Relaxed structures from a DFT study of Al(CH3CH(CH2)CH3)Cl2 adsorbed on Al/Sc-terminated Al3Sc(111)

They can include metastable forms and reference structures, such as a clean host or a free molecule. Learned potentials proposed many of the starting structures, and made any amorphous part.

A slab (Al49C4Cl2H9Sc16), relaxed in rev-vdW-DF2 with the first 32 atoms held:
80
Lattice="11.5808 0 0 -5.7904 10.0292 0 0 0 27.5" pbc="T T F"
Sc 0 0 6
Al 2.895 0 6
Sc 5.79 0 6
Al 8.686 0 6
Al -1.448 2.507 6
Al 1.448 2.507 6
Al 4.343 2.507 6
Al 7.238 2.507 6
Sc -2.895 5.015 6
Al 0 5.015 6
Sc 2.895 5.015 6
Al 5.79 5.015 6
Al -4.343 7.522 6
Al -1.448 7.522 6
Al 1.448 7.522 6
Al 4.343 7.522 6
Al 1.448 0.836 8.364
Al 4.343 0.836 8.364
Al 7.238 0.836 8.364
Al 10.133 0.836 8.364
Sc 0 3.343 8.364
Al 2.895 3.343 8.364
Sc 5.79 3.343 8.364
Al 8.686 3.343 8.364
Al -1.448 5.85 8.364
Al 1.448 5.85 8.364
Al 4.343 5.85 8.364
Al 7.238 5.85 8.364
Sc -2.895 8.358 8.364
Al 0 8.358 8.364
Sc 2.895 8.358 8.364
Al 5.79 8.358 8.364
Sc 2.882 1.675 10.691
Sc 8.669 1.662 10.715
Al 7.246 4.211 10.736
Sc 0.005 6.69 10.707
Sc 5.799 6.693 10.713
Al 4.351 9.181 10.746
Al 0.007 1.682 10.755
Al 5.767 1.686 10.767
Al -1.443 4.177 10.815
Al 1.404 4.167 10.775
Al 4.37 4.17 10.762
Al -2.88 6.704 10.817
Al 2.899 6.742 10.777
Al -4.307 9.18 10.782
Al -1.459 9.19 10.817
Al 1.451 9.181 10.771
Al 7.18 2.627 13.006
Sc 0.034 0.005 13.134
Al -1.425 2.501 13.136
Sc 2.889 5.033 13.05
Al 2.996 9.941 13.068
Al 2.93 0.008 13.242
Sc 5.856 0.061 13.204
Al 1.446 2.544 13.205
Al 4.309 2.563 13.165
Al 0.025 5.013 13.231
Al 5.74 4.988 13.191
Al 1.48 7.549 13.247
Al -4.297 7.577 13.205
Sc 8.683 5.004 13.298
Al 4.361 7.514 13.274
Al -1.426 7.562 13.257
H -0.031 0.944 15.287
Cl 6.926 1.278 15.411
Al 8.931 2.685 15.455
Cl 8.382 4.824 15.932
H 5.951 9.247 15.854
C -0.062 0.254 16.163
H 3.626 9.881 16.233
H 0.763 0.592 16.811
C 10.166 0.364 16.869
C 9.754 1.838 17.045
H -0.966 2.44 17.39
H 8.984 1.925 17.834
H 4.72 8.593 18.064
C 4.421 9.644 18.205
H 3.437 9.655 18.695
H 10.936 0.086 18.889

A slab (Al49C4Cl2H9Sc16), relaxed in rev-vdW-DF2 with the first 32 atoms held:
80
Lattice="11.5808 0 0 -5.7904 10.0292 0 0 0 27.5" pbc="T T F"
Sc 0 0 6
Al 2.895 0 6
Sc 5.79 0 6
Al 8.686 0 6
Al -1.448 2.507 6
Al 1.448 2.507 6
Al 4.343 2.507 6
Al 7.238 2.507 6
Sc -2.895 5.015 6
Al 0 5.015 6
Sc 2.895 5.015 6
Al 5.79 5.015 6
Al -4.343 7.522 6
Al -1.448 7.522 6
Al 1.448 7.522 6
Al 4.343 7.522 6
Al 1.448 0.836 8.364
Al 4.343 0.836 8.364
Al 7.238 0.836 8.364
Al 10.133 0.836 8.364
Sc 0 3.343 8.364
Al 2.895 3.343 8.364
Sc 5.79 3.343 8.364
Al 8.686 3.343 8.364
Al -1.448 5.85 8.364
Al 1.448 5.85 8.364
Al 4.343 5.85 8.364
Al 7.238 5.85 8.364
Sc -2.895 8.358 8.364
Al 0 8.358 8.364
Sc 2.895 8.358 8.364
Al 5.79 8.358 8.364
Sc 2.891 1.665 10.715
Sc 8.681 1.689 10.723
Sc -0.008 6.675 10.712
Sc 5.784 6.687 10.706
Al 4.328 9.176 10.749
Al 0.002 1.691 10.758
Al 5.78 1.672 10.785
Al -1.43 4.171 10.753
Al 1.41 4.151 10.773
Al 4.372 4.155 10.77
Al 7.206 4.176 10.753
Al -2.9 6.718 10.78
Al 2.887 6.718 10.774
Al -4.317 9.174 10.772
Al -1.457 9.18 10.81
Al 1.449 9.188 10.807
Al -1.382 2.502 13.141
Sc 2.89 4.996 13.057
Sc 8.682 4.982 13.078
Al 2.897 9.992 13.122
Sc 5.782 10.009 13.086
Al 4.356 2.541 13.2
Al 7.173 2.526 13.176
Al 5.776 4.989 13.216
Al -1.49 7.484 13.229
Al 1.479 7.477 13.196
Al 4.319 7.502 13.217
Al -2.942 9.97 13.218
Al 1.443 2.491 13.274
Al -0.01 4.969 13.261
Al -4.336 7.509 13.25
Sc 0.006 10.008 13.285
H 5.056 9.793 15.393
Al 7.932 0.642 15.573
Cl 7.937 2.85 15.932
Cl -0.001 10.028 15.897
H -0.909 1.995 16.529
C 4.888 9.831 16.506
H 3.096 8.599 16.603
H 5.372 7.708 16.691
C 3.379 9.659 16.744
H 0.692 1.263 16.805
H -4.808 8.792 16.9
C -0.385 1.152 17.004
C 5.696 8.676 17.104
H 3.149 9.901 17.799
H -0.54 1.235 18.093
H 5.556 8.642 18.196

A slab (Al49C4Cl2H9Sc16), relaxed in rev-vdW-DF2 with the first 32 atoms held:
80
Lattice="11.5808 0 0 -5.7904 10.0292 0 0 0 27.5" pbc="T T F"
Sc 0 0 6
Al 2.895 0 6
Sc 5.79 0 6
Al 8.686 0 6
Al -1.448 2.507 6
Al 1.448 2.507 6
Al 4.343 2.507 6
Al 7.238 2.507 6
Sc -2.895 5.015 6
Al 0 5.015 6
Sc 2.895 5.015 6
Al 5.79 5.015 6
Al -4.343 7.522 6
Al -1.448 7.522 6
Al 1.448 7.522 6
Al 4.343 7.522 6
Al 1.448 0.836 8.364
Al 4.343 0.836 8.364
Al 7.238 0.836 8.364
Al 10.133 0.836 8.364
Sc 0 3.343 8.364
Al 2.895 3.343 8.364
Sc 5.79 3.343 8.364
Al 8.686 3.343 8.364
Al -1.448 5.85 8.364
Al 1.448 5.85 8.364
Al 4.343 5.85 8.364
Al 7.238 5.85 8.364
Sc -2.895 8.358 8.364
Al 0 8.358 8.364
Sc 2.895 8.358 8.364
Al 5.79 8.358 8.364
Sc 2.897 1.676 10.709
Sc 8.69 1.685 10.707
Al -1.428 4.168 10.75
Sc -0.011 6.684 10.72
Sc 5.792 6.692 10.706
Al 0.005 1.721 10.772
Al 5.793 1.687 10.807
Al 1.439 4.171 10.769
Al 4.362 4.172 10.783
Al 7.203 4.164 10.773
Al -2.903 6.723 10.754
Al 2.906 6.701 10.764
Al -4.307 9.18 10.766
Al -1.457 9.195 10.791
Al 1.457 9.196 10.803
Al 4.314 9.185 10.77
Sc 0.014 0.01 13.054
Sc -2.882 5.027 13.059
Al 0.002 4.965 13.136
Al 1.483 7.553 13.118
Al 8.738 0 13.189
Al 4.364 2.571 13.201
Al 7.244 2.559 13.218
Sc 2.898 5.037 13.164
Al 5.808 5.008 13.224
Al -4.32 7.545 13.237
Al -1.491 7.543 13.195
Al 4.352 7.559 13.203
Al -2.922 9.999 13.196
Sc 5.807 0.005 13.277
Al -1.419 2.534 13.257
Al 1.447 2.513 13.254
H 1.846 5.124 15.509
H 3.633 5.501 15.547
Al 0.694 7.946 15.621
Cl 5.773 0.056 15.867
Cl -1.011 6.648 16.142
C 2.749 5.194 16.151
H 3.161 8.014 16.252
H 2.953 4.185 16.539
C 2.268 7.635 16.787
C 2.534 6.205 17.287
H 4.655 6.49 17.695
H 2.137 8.301 17.66
H 1.648 5.866 17.854
C 3.744 6.172 18.229
H 3.919 5.16 18.627
H 3.6 6.853 19.08

A slab (Al49C4Cl2H9Sc16), relaxed in rev-vdW-DF2 with the first 32 atoms held:
80
Lattice="11.5808 0 0 -5.7904 10.0292 0 0 0 27.5" pbc="T T F"
Sc 0 0 6
Al 2.895 0 6
Sc 5.79 0 6
Al 8.686 0 6
Al -1.448 2.507 6
Al 1.448 2.507 6
Al 4.343 2.507 6
Al 7.238 2.507 6
Sc -2.895 5.015 6
Al 0 5.015 6
Sc 2.895 5.015 6
Al 5.79 5.015 6
Al -4.343 7.522 6
Al -1.448 7.522 6
Al 1.448 7.522 6
Al 4.343 7.522 6
Al 1.448 0.836 8.364
Al 4.343 0.836 8.364
Al 7.238 0.836 8.364
Al 10.133 0.836 8.364
Sc 0 3.343 8.364
Al 2.895 3.343 8.364
Sc 5.79 3.343 8.364
Al 8.686 3.343 8.364
Al -1.448 5.85 8.364
Al 1.448 5.85 8.364
Al 4.343 5.85 8.364
Al 7.238 5.85 8.364
Sc -2.895 8.358 8.364
Al 0 8.358 8.364
Sc 2.895 8.358 8.364
Al 5.79 8.358 8.364
Sc 2.892 1.684 10.726
Sc 8.68 1.667 10.709
Al 4.364 4.173 10.748
Sc 0 6.679 10.707
Sc 5.786 6.682 10.708
Al -0.009 1.685 10.772
Al 5.792 1.678 10.783
Al -1.417 4.152 10.766
Al 1.415 4.167 10.755
Al 7.197 4.152 10.77
Al -2.898 6.714 10.769
Al 2.892 6.725 10.773
Al -4.345 9.18 10.764
Al -1.464 9.184 10.807
Al 1.449 9.186 10.797
Al 4.313 9.178 10.791
Al 1.395 2.523 13.144
Sc 2.894 4.995 13.061
Sc 8.683 4.996 13.053
Al -2.898 9.985 13.124
Al -1.44 2.515 13.242
Al 4.389 2.534 13.188
Al 7.226 2.538 13.206
Al -0.008 4.975 13.25
Al 5.784 4.982 13.234
Al -4.314 7.509 13.199
Al -1.479 7.462 13.199
Al 1.495 7.499 13.199
Al 4.328 7.502 13.247
Sc -5.777 10.017 13.162
Al 2.927 9.978 13.202
Sc -0.006 10.011 13.268
H 0.601 0.839 15.483
Al 3.655 0.461 15.61
H 5.862 9.129 15.631
Cl 0.068 10.01 15.86
Cl 3.446 2.618 16.07
C 0.231 0.054 16.178
H -3.314 8.362 16.359
H 10.832 0.387 16.551
C -3.193 9.352 16.841
C -4.56 9.863 17.322
H -2.544 9.178 17.72
H 1.379 0.813 17.814
H 6.231 7.916 17.895
C 6.409 8.904 18.351
H 5.447 9.28 18.732
H -4.497 8.761 19.206

A slab (Al49C4Cl2H9Sc16), relaxed in rev-vdW-DF2 with the first 32 atoms held:
80
Lattice="11.5808 0 0 -5.7904 10.0292 0 0 0 27.5" pbc="T T F"
Sc 0 0 6
Al 2.895 0 6
Sc 5.79 0 6
Al 8.686 0 6
Al -1.448 2.507 6
Al 1.448 2.507 6
Al 4.343 2.507 6
Al 7.238 2.507 6
Sc -2.895 5.015 6
Al 0 5.015 6
Sc 2.895 5.015 6
Al 5.79 5.015 6
Al -4.343 7.522 6
Al -1.448 7.522 6
Al 1.448 7.522 6
Al 4.343 7.522 6
Al 1.448 0.836 8.364
Al 4.343 0.836 8.364
Al 7.238 0.836 8.364
Al 10.133 0.836 8.364
Sc 0 3.343 8.364
Al 2.895 3.343 8.364
Sc 5.79 3.343 8.364
Al 8.686 3.343 8.364
Al -1.448 5.85 8.364
Al 1.448 5.85 8.364
Al 4.343 5.85 8.364
Al 7.238 5.85 8.364
Sc -2.895 8.358 8.364
Al 0 8.358 8.364
Sc 2.895 8.358 8.364
Al 5.79 8.358 8.364
Sc 2.9 1.684 10.694
Sc 8.681 1.667 10.707
Al 4.348 4.17 10.75
Al -2.875 6.661 10.735
Sc -0.005 6.676 10.712
Al 2.878 6.694 10.743
Sc 5.787 6.706 10.724
Al -0.003 1.685 10.818
Al 5.796 1.713 10.771
Al -1.448 4.159 10.812
Al 1.402 4.153 10.78
Al 7.227 4.175 10.822
Al -4.327 9.208 10.766
Al -1.479 9.174 10.765
Al 1.485 9.165 10.769
Al 4.32 9.196 10.774
Al -4.213 7.52 13.02
Sc 0.019 10.024 13.048
Sc 2.882 4.987 13.09
Al 4.212 7.479 13.077
Al 2.947 0.003 13.168
Al -1.419 2.478 13.248
Al 4.379 2.51 13.209
Al 7.225 2.468 13.232
Al 0.022 4.952 13.215
Al 5.762 5.002 13.161
Al -1.445 7.575 13.189
Sc 5.807 9.945 13.198
Al 2.887 9.988 13.249
Al 1.439 2.475 13.262
Sc 8.676 5.02 13.304
Al 1.436 7.515 13.268
H 3.507 5.053 15.376
Cl 6.417 8.35 15.427
Al 6.51 5.939 15.497
Cl -2.898 5.391 15.904
H 3.716 7.439 16.228
C 3.27 4.721 16.413
H 3.56 3.662 16.486
H 2.184 4.805 16.569
C 5.581 5.454 17.184
C 3.596 7.064 17.259
H 5.868 4.398 17.352
C 4.062 5.611 17.372
H 2.531 7.157 17.521
H 4.173 7.726 17.923
H 6.112 6.032 17.963
H 3.818 5.265 18.396
